Relaxed structures: I-42d AgGaTe2(101) on F-43m BP(110)

2 cells of AgGaTe2(101) on 6 of BP(110), with [010] along [1-10]; the film is strained by +1.3% and −0.3% in the plane and −0.6% along its normal. The learned potential PET-MAD placed the film on the substrate, for up to three pairs of terminations. DFT then relaxed up to 6 Å on each side of the interface, with the rest of the substrate held and the rest of the film rigid, and the same atoms of each slab alone.

The interface (16 Ag, 84 B, 16 Ga, 84 P and 32 Te atoms), relaxed in r2SCAN+rVV10:
232
Lattice="6.4021 0 0 0 13.5809 0 0 0 57.6" pbc="T T F"
P 0.001 1.087 7.115
P 3.201 1.087 7.115
P 0.001 5.614 7.115
P 3.201 5.614 7.115
P 0.001 10.141 7.115
P 3.201 10.141 7.115
B 1.602 2.029 7.586
B 4.803 2.029 7.586
B 1.602 6.556 7.586
B 4.803 6.556 7.586
B 1.602 11.083 7.586
B 4.803 11.083 7.586
B 0 0.004 8.834
B 3.201 0.004 8.834
B 0 4.531 8.834
B 3.201 4.531 8.834
B 0 9.058 8.834
B 3.201 9.058 8.834
P 1.601 3.427 8.856
P 4.802 3.427 8.856
P 1.601 7.954 8.856
P 4.802 7.954 8.856
P 1.601 12.481 8.856
P 4.802 12.481 8.856
P 0.001 1.128 10.454
P 3.202 1.128 10.454
B 1.602 2.262 10.467
B 4.803 2.262 10.467
P 0.001 5.655 10.454
P 3.202 5.655 10.454
B 1.602 6.789 10.467
B 4.803 6.789 10.467
P 0.001 10.182 10.454
P 3.202 10.182 10.454
B 1.602 11.316 10.467
B 4.803 11.316 10.467
B 0 0 12.06
B 3.201 0 12.06
P 1.601 3.395 12.06
P 4.802 3.395 12.06
B 0 4.527 12.06
B 3.201 4.527 12.06
P 1.601 7.922 12.06
P 4.802 7.922 12.06
B 0 9.054 12.06
B 3.201 9.054 12.06
P 1.601 12.449 12.06
P 4.802 12.449 12.06
P 0 1.132 13.661
P 3.201 1.132 13.661
B 1.601 2.264 13.661
B 4.802 2.264 13.661
P 0 5.659 13.661
P 3.201 5.659 13.661
B 1.601 6.79 13.661
B 4.802 6.79 13.661
P 0 10.186 13.661
P 3.201 10.186 13.661
B 1.601 11.317 13.661
B 4.802 11.317 13.661
B 0 0 15.261
B 3.201 0 15.261
P 1.601 3.395 15.261
P 4.802 3.395 15.261
B 0 4.527 15.261
B 3.201 4.527 15.261
P 1.601 7.922 15.261
P 4.802 7.922 15.261
B 0 9.054 15.261
B 3.201 9.054 15.261
P 1.601 12.449 15.261
P 4.802 12.449 15.261
P 0 1.132 16.862
P 3.201 1.132 16.862
B 1.601 2.264 16.862
B 4.802 2.264 16.862
P 0 5.659 16.862
P 3.201 5.659 16.862
B 1.601 6.79 16.862
B 4.802 6.79 16.862
P 0 10.186 16.862
P 3.201 10.186 16.862
B 1.601 11.317 16.862
B 4.802 11.317 16.862
B 0 0 18.462
B 3.201 0 18.462
P 1.601 3.395 18.462
P 4.802 3.395 18.462
B 0 4.527 18.462
B 3.201 4.527 18.462
P 1.601 7.922 18.462
P 4.802 7.922 18.462
B 0 9.054 18.462
B 3.201 9.054 18.462
P 1.601 12.449 18.462
P 4.802 12.449 18.462
P 0 1.132 20.063
P 3.201 1.132 20.063
B 1.601 2.264 20.063
B 4.802 2.264 20.063
P 0 5.659 20.063
P 3.201 5.659 20.063
B 1.601 6.79 20.063
B 4.802 6.79 20.063
P 0 10.186 20.063
P 3.201 10.186 20.063
B 1.601 11.317 20.063
B 4.802 11.317 20.063
B 0 0 21.663
B 3.201 0 21.663
P 1.601 3.395 21.663
P 4.802 3.395 21.663
B 0 4.527 21.663
B 3.201 4.527 21.663
P 1.601 7.922 21.663
P 4.802 7.922 21.663
B 0 9.054 21.663
B 3.201 9.054 21.663
P 1.601 12.449 21.663
P 4.802 12.449 21.663
P 0.002 1.124 23.282
P 3.199 1.127 23.278
B 1.6 2.263 23.277
B 4.805 2.257 23.273
P 0.001 5.656 23.258
P 3.203 5.652 23.26
B 1.599 6.788 23.257
B 4.802 6.784 23.253
P 3.2 10.203 23.252
P 6.399 10.196 23.274
B 1.597 11.325 23.257
B 4.802 11.331 23.269
P 1.603 7.943 24.836
P 4.791 7.948 24.823
B 3.194 9.061 24.825
B 0.008 0 24.901
P 1.609 3.386 24.896
P 4.817 3.377 24.886
B 0.004 4.521 24.86
B 3.209 4.512 24.858
B 6.391 9.058 24.88
P 1.588 12.43 24.873
P 4.799 12.44 24.9
B 3.197 13.568 24.887
P 3.213 5.689 26.409
P 0.008 5.78 26.41
B 1.621 6.82 26.415
B 4.761 6.844 26.409
P 3.161 10.141 26.442
B 1.574 11.246 26.43
P 0.056 1.104 26.547
P 3.229 1.16 26.519
B 4.856 2.224 26.503
B 1.63 2.292 26.543
P 6.339 10.145 26.542
B 4.749 11.282 26.488
B 0.128 4.415 27.666
B 3.275 13.33 27.779
P 4.916 3.485 28.02
B 3.32 4.623 28.001
P 4.619 7.945 28.025
P 1.505 7.861 28.057
B 3.043 9.071 28.075
P 1.676 12.32 28.057
B 0.04 13.427 28.052
P 1.687 3.514 28.185
B 6.296 8.926 28.163
P 4.819 12.335 28.195
Ga 2.551 10.572 29.544
Te 4.004 6.119 29.725
Te 0.368 0.654 30.128
Ga 5.584 3.02 30.266
Te 0.134 9.552 30.389
Ga 1.496 7.101 30.478
Te 3.273 2.082 30.971
Ga 4.688 0.044 31.622
Te 0.332 4.927 31.737
Te 3.347 11.447 31.915
Ag 1.521 2.794 33.014
Ag 4.763 9.304 33.022
Te 2.891 7.354 33.245
Te 6.387 0.615 33.587
Ag 4.973 5.562 33.966
Ag 1.814 12.174 34.107
Te 3.336 3.334 34.934
Te 0.135 10.124 34.934
Ga 4.936 1.327 35.54
Ga 1.735 8.118 35.54
Te 0.257 6.05 36.232
Te 3.458 12.841 36.232
Ga 1.736 3.984 36.925
Ga 4.938 10.774 36.925
Te 0.138 1.98 37.53
Te 3.339 8.77 37.53
Ag 4.933 6.648 38.313
Ag 1.732 13.439 38.313
Te 3.221 4.592 39.014
Te 0.02 11.382 39.014
Ag 4.936 2.533 39.715
Ag 1.734 9.323 39.715
Te 3.336 0.411 40.498
Te 0.135 7.201 40.498
Ga 1.735 5.195 41.104
Ga 4.936 11.986 41.104
Te 0.257 3.127 41.796
Te 3.458 9.918 41.796
Ga 1.736 1.061 42.489
Ga 4.938 7.851 42.489
Te 3.339 5.848 43.094
Te 0.138 12.638 43.094
Ag 4.933 3.725 43.877
Ag 1.732 10.516 43.877
Te 3.221 1.669 44.578
Te 0.02 8.46 44.578
Ag 1.734 6.4 45.279
Ag 4.936 13.191 45.279
Te 0.141 4.282 46.075
Te 3.342 11.072 46.075
Ga 1.748 2.288 46.672
Ga 4.949 9.079 46.672
Te 0.292 0.174 47.347
Te 3.493 6.965 47.347
Ga 5.02 4.933 48.144
Ga 1.819 11.723 48.144
Te 3.489 2.784 48.602
Te 0.288 9.574 48.602
Ag 4.575 0.191 49.057
Ag 1.375 6.982 49.057
Ag 1.573 4.145 49.771
Ag 4.774 10.935 49.771
Te 5.922 5.592 50.491
Te 2.721 12.383 50.491

The strained slab of I-42d AgGaTe2(101) alone (16 Ag, 16 Ga and 32 Te atoms), relaxed in r2SCAN+rVV10:
64
Lattice="6.4021 0 0 0 13.5809 0 0 0 34.56" pbc="T T F"
Te 3.421 6.334 6.769
Te 0.221 13.124 6.765
Te 3.405 2.133 7.72
Te 0.201 8.925 7.718
Ga 4.557 4.419 7.988
Ga 1.355 11.211 7.987
Ga 4.934 0.198 8.626
Ga 1.731 6.991 8.628
Te 0.282 4.849 9.352
Te 3.482 11.639 9.351
Ag 1.898 2.635 9.985
Ag 5.099 9.426 9.985
Te 0.002 0.742 10.75
Te 3.203 7.533 10.75
Ag 4.947 5.474 11.424
Ag 1.746 12.264 11.424
Te 3.356 3.335 12.246
Te 0.155 10.126 12.246
Ga 4.956 1.329 12.851
Ga 1.755 8.119 12.851
Te 0.277 6.052 13.544
Te 3.478 12.842 13.544
Ga 1.757 3.985 14.236
Ga 4.958 10.776 14.236
Te 0.158 1.981 14.842
Te 3.359 8.772 14.842
Ag 4.953 6.65 15.624
Ag 1.752 13.44 15.624
Te 3.241 4.593 16.326
Te 0.04 11.384 16.326
Ag 4.956 2.534 17.027
Ag 1.755 9.325 17.027
Te 3.356 0.413 17.81
Te 0.155 7.203 17.81
Ga 1.755 5.197 18.415
Ga 4.956 11.987 18.415
Te 0.277 3.129 19.108
Te 3.478 9.919 19.108
Ga 1.757 1.063 19.8
Ga 4.958 7.853 19.8
Te 3.359 5.849 20.406
Te 0.158 12.639 20.406
Ag 4.953 3.727 21.188
Ag 1.752 10.517 21.188
Te 3.241 1.671 21.89
Te 0.04 8.461 21.89
Ag 1.755 6.402 22.591
Ag 4.956 13.192 22.591
Te 0.161 4.284 23.387
Te 3.362 11.074 23.387
Ga 1.768 2.29 23.984
Ga 4.969 9.08 23.984
Te 0.312 0.176 24.658
Te 3.513 6.966 24.658
Ga 5.04 4.934 25.456
Ga 1.839 11.725 25.456
Te 3.51 2.785 25.914
Te 0.309 9.576 25.914
Ag 4.596 0.193 26.368
Ag 1.395 6.983 26.368
Ag 1.593 4.146 27.082
Ag 4.795 10.937 27.082
Te 5.943 5.594 27.803
Te 2.742 12.384 27.803

The interface (16 Ag, 84 B, 16 Ga, 84 P and 32 Te atoms), relaxed in r2SCAN+rVV10:
232
Lattice="6.4021 0 0 0 13.5809 0 0 0 57.6" pbc="T T F"
P 0.001 1.087 7.035
P 3.201 1.087 7.035
P 0.001 5.614 7.035
P 3.201 5.614 7.035
P 0.001 10.141 7.035
P 3.201 10.141 7.035
B 1.602 2.029 7.505
B 4.803 2.029 7.505
B 1.602 6.556 7.505
B 4.803 6.556 7.505
B 1.602 11.083 7.505
B 4.803 11.083 7.505
B 0 0.004 8.753
B 3.201 0.004 8.753
P 1.601 3.427 8.776
P 4.802 3.427 8.776
B 0 4.531 8.753
B 3.201 4.531 8.753
P 1.601 7.954 8.776
P 4.802 7.954 8.776
B 0 9.058 8.753
B 3.201 9.058 8.753
P 1.601 12.481 8.776
P 4.802 12.481 8.776
P 0.001 1.128 10.373
P 3.202 1.128 10.373
B 1.602 2.262 10.386
B 4.803 2.262 10.386
P 0.001 5.655 10.373
P 3.202 5.655 10.373
B 1.602 6.789 10.386
B 4.803 6.789 10.386
P 0.001 10.182 10.373
P 3.202 10.182 10.373
B 1.602 11.316 10.386
B 4.803 11.316 10.386
B 0 0 11.98
B 3.201 0 11.98
P 1.601 3.395 11.98
P 4.802 3.395 11.98
B 0 4.527 11.98
B 3.201 4.527 11.98
P 1.601 7.922 11.98
P 4.802 7.922 11.98
B 0 9.054 11.98
B 3.201 9.054 11.98
P 1.601 12.449 11.98
P 4.802 12.449 11.98
P 0 1.132 13.58
P 3.201 1.132 13.58
B 1.601 2.264 13.58
B 4.802 2.264 13.58
P 0 5.659 13.58
P 3.201 5.659 13.58
B 1.601 6.79 13.58
B 4.802 6.79 13.58
P 0 10.186 13.58
P 3.201 10.186 13.58
B 1.601 11.317 13.58
B 4.802 11.317 13.58
B 0 0 15.181
B 3.201 0 15.181
P 1.601 3.395 15.181
P 4.802 3.395 15.181
B 0 4.527 15.181
B 3.201 4.527 15.181
P 1.601 7.922 15.181
P 4.802 7.922 15.181
B 0 9.054 15.181
B 3.201 9.054 15.181
P 1.601 12.449 15.181
P 4.802 12.449 15.181
P 0 1.132 16.781
P 3.201 1.132 16.781
B 1.601 2.264 16.781
B 4.802 2.264 16.781
P 0 5.659 16.781
P 3.201 5.659 16.781
B 1.601 6.79 16.781
B 4.802 6.79 16.781
P 0 10.186 16.781
P 3.201 10.186 16.781
B 1.601 11.317 16.781
B 4.802 11.317 16.781
B 0 0 18.382
B 3.201 0 18.382
P 1.601 3.395 18.382
P 4.802 3.395 18.382
B 0 4.527 18.382
B 3.201 4.527 18.382
P 1.601 7.922 18.382
P 4.802 7.922 18.382
B 0 9.054 18.382
B 3.201 9.054 18.382
P 1.601 12.449 18.382
P 4.802 12.449 18.382
P 0 1.132 19.982
P 3.201 1.132 19.982
B 1.601 2.264 19.982
B 4.802 2.264 19.982
P 0 5.659 19.982
P 3.201 5.659 19.982
B 1.601 6.79 19.982
B 4.802 6.79 19.982
P 0 10.186 19.982
P 3.201 10.186 19.982
B 1.601 11.317 19.982
B 4.802 11.317 19.982
B 0 0 21.583
B 3.201 0 21.583
P 1.601 3.395 21.583
P 4.802 3.395 21.583
B 0 4.527 21.583
B 3.201 4.527 21.583
P 1.601 7.922 21.583
P 4.802 7.922 21.583
B 0 9.054 21.583
B 3.201 9.054 21.583
P 1.601 12.449 21.583
P 4.802 12.449 21.583
P 3.201 1.126 23.203
P 6.401 1.127 23.2
B 1.602 2.261 23.19
B 4.802 2.263 23.193
P 0.002 5.655 23.18
P 3.204 5.656 23.182
B 1.6 6.78 23.171
B 4.801 6.788 23.18
P -0.001 10.202 23.172
P 3.197 10.196 23.179
B 1.601 11.332 23.193
B 4.797 11.326 23.176
P 1.6 7.932 24.75
B -0.001 9.05 24.745
B 3.206 0.004 24.827
P 1.613 3.383 24.802
P 4.814 3.398 24.803
B 0.011 4.521 24.776
B 3.211 4.521 24.78
P 4.795 7.938 24.771
B 3.183 9.056 24.763
P 1.592 12.447 24.829
P 4.785 12.431 24.79
B 6.391 13.572 24.814
P 0.018 5.702 26.344
B 1.603 6.799 26.335
B 4.745 11.241 26.334
P 0.008 1.153 26.442
B 1.633 2.238 26.406
B 4.837 2.306 26.427
P 3.222 5.704 26.38
B 4.826 6.822 26.362
P 3.14 10.125 26.402
P 6.348 10.171 26.367
B 1.573 11.284 26.427
P 3.254 1.147 26.454
B 6.253 8.816 27.709
B 0.013 13.335 27.747
B 3.281 4.403 27.782
B 0.111 4.575 27.878
P 1.517 7.963 27.937
P 1.644 3.399 27.992
B 3.128 9.006 27.976
P 4.796 12.262 27.968
B 3.304 13.517 27.984
P 4.904 3.471 28.099
P 4.655 7.876 28.112
P 1.659 12.45 28.065
Ag 3.839 5.986 29.606
Ag 3.619 10.48 29.611
Te 1.006 6.111 29.688
Te 3.969 0.996 30.003
Ag 1.164 2.267 30.068
Ag 6.356 13.109 30.091
Te 1.343 11.191 31.504
Te 4.713 4.332 31.627
Ga 2.876 13.27 32.046
Ga 5.963 6.569 32.151
Te 4.502 8.735 32.415
Te 1.36 1.825 32.738
Ga 2.836 3.921 33.421
Ga 6.039 10.65 33.432
Te 1.317 5.997 34.022
Te 4.515 12.714 34.03
Ag 6.07 1.304 34.803
Ag 2.869 8.094 34.803
Te 4.358 3.36 35.504
Te 1.157 10.15 35.504
Ag 6.072 5.419 36.205
Ag 2.872 12.21 36.205
Te 1.272 0.75 36.988
Te 4.473 7.541 36.988
Ga 2.872 2.757 37.593
Ga 6.073 9.547 37.593
Te 1.394 4.824 38.286
Te 4.595 11.615 38.286
Ga 6.075 0.1 38.978
Ga 2.873 6.891 38.978
Te 4.476 2.104 39.584
Te 1.275 8.895 39.584
Ag 6.07 4.226 40.366
Ag 2.869 11.017 40.366
Te 4.358 6.283 41.068
Te 1.157 13.073 41.068
Ag 2.872 1.552 41.769
Ag 6.072 8.342 41.769
Te 1.272 3.673 42.552
Te 4.473 10.463 42.552
Ga 2.872 5.679 43.157
Ga 6.073 12.47 43.157
Te 4.595 0.957 43.849
Te 1.394 7.747 43.849
Ga 6.075 3.023 44.542
Ga 2.873 9.813 44.542
Te 4.476 5.027 45.148
Te 1.275 11.818 45.148
Ag 2.841 0.384 45.951
Ag 6.042 7.175 45.951
Te 1.12 2.443 46.65
Te 4.321 9.234 46.65
Ag 3.008 4.344 47.408
Ag 6.209 11.134 47.408
Te 1.389 6.558 48.027
Te 4.59 13.349 48.027
Ga 6.042 1.896 48.774
Ga 2.841 8.687 48.774
Ga 5.674 6.106 49.43
Ga 2.473 12.896 49.43
Te 4.502 3.822 49.692
Te 1.301 10.613 49.692
Te 1.346 1.253 50.635
Te 4.548 8.043 50.635

The strained slab of I-42d AgGaTe2(101) alone (16 Ag, 16 Ga and 32 Te atoms), relaxed in r2SCAN+rVV10:
64
Lattice="6.4021 0 0 0 13.5809 0 0 0 34.56" pbc="T T F"
Te 3.817 0.536 6.776
Te 0.616 7.327 6.776
Ag 2.702 5.899 7.438
Ag 5.903 12.69 7.438
Ag 5.683 1.935 8.189
Ag 2.481 8.725 8.189
Te 4.582 4.529 8.651
Te 1.381 11.319 8.651
Ga 6.13 6.657 9.113
Ga 2.929 13.448 9.113
Te 1.396 1.891 9.902
Te 4.597 8.682 9.902
Ga 2.846 4.006 10.576
Ga 6.047 10.796 10.576
Te 1.25 6.007 11.176
Te 4.452 12.797 11.177
Ag 6.033 1.342 11.97
Ag 2.832 8.133 11.97
Te 4.32 3.399 12.672
Te 1.119 10.189 12.672
Ag 6.035 5.458 13.372
Ag 2.834 12.249 13.372
Te 1.234 0.789 14.155
Te 4.435 7.58 14.155
Ga 2.834 2.796 14.761
Ga 6.035 9.586 14.761
Te 1.357 4.863 15.453
Te 4.558 11.654 15.453
Ga 6.037 0.139 16.146
Ga 2.836 6.929 16.146
Te 4.439 2.143 16.752
Te 1.238 8.934 16.752
Ag 6.033 4.265 17.534
Ag 2.832 11.056 17.534
Te 4.32 6.322 18.236
Te 1.119 13.112 18.236
Ag 2.834 1.591 18.936
Ag 6.035 8.381 18.936
Te 1.234 3.712 19.719
Te 4.435 10.502 19.719
Ga 2.834 5.718 20.325
Ga 6.035 12.509 20.325
Te 4.558 0.996 21.017
Te 1.357 7.786 21.017
Ga 6.037 3.062 21.71
Ga 2.836 9.852 21.71
Te 4.439 5.066 22.315
Te 1.238 11.856 22.315
Ag 2.804 0.423 23.118
Ag 6.005 7.214 23.118
Te 1.082 2.482 23.817
Te 4.283 9.273 23.817
Ag 2.97 4.383 24.576
Ag 6.171 11.173 24.576
Te 1.352 6.597 25.194
Te 4.553 13.388 25.194
Ga 6.005 1.935 25.942
Ga 2.804 8.725 25.942
Ga 5.637 6.144 26.597
Ga 2.436 12.935 26.597
Te 4.465 3.861 26.859
Te 1.264 10.652 26.859
Te 1.309 1.292 27.803
Te 4.51 8.082 27.803
